Relaxed crystal structures

RbMgAs (P213), relaxed in r2SCAN:
{"group": "P2_13", "cell": {"a": 7.222}, "sites": [["Rb", "4a", 0.1448, 0.1448, 0.1448], ["Mg", "4a", 0.8571, 0.8571, 0.8571], ["As", "4a", 0.4257, 0.4257, 0.4257]]}

LiSrAs (P213), relaxed in r2SCAN:
{"group": "P2_13", "cell": {"a": 6.9}, "sites": [["Sr", "4a", 0.193, 0.193, 0.193], ["Li", "4a", 0.8347, 0.8347, 0.8347], ["As", "4a", 0.4545, 0.4545, 0.4545]]}

NaBeAs (P213), relaxed in r2SCAN:
{"group": "P2_13", "cell": {"a": 6.12}, "sites": [["Na", "4a", 0.1504, 0.1504, 0.1504], ["Be", "4a", 0.8511, 0.8511, 0.8511], ["As", "4a", 0.4357, 0.4357, 0.4357]]}

KSnAs (P-43m), relaxed in r2SCAN:
{"group": "P-43m", "cell": {"a": 7.245}, "sites": [["K", "3c", 0, 0.5, 0.5], ["K", "1b", 0.5, 0.5, 0.5], ["Sn", "4e", 0.8215, 0.8215, 0.8215], ["As", "4e", 0.1998, 0.1998, 0.1998]]}

NaSrAs (F-43m), relaxed in r2SCAN:
{"group": "F-43m", "cell": {"a": 7.197}, "sites": [["Na", "4b", 0.5, 0.5, 0.5], ["Sr", "4a", 0, 0, 0], ["As", "4c", 0.25, 0.25, 0.25]]}
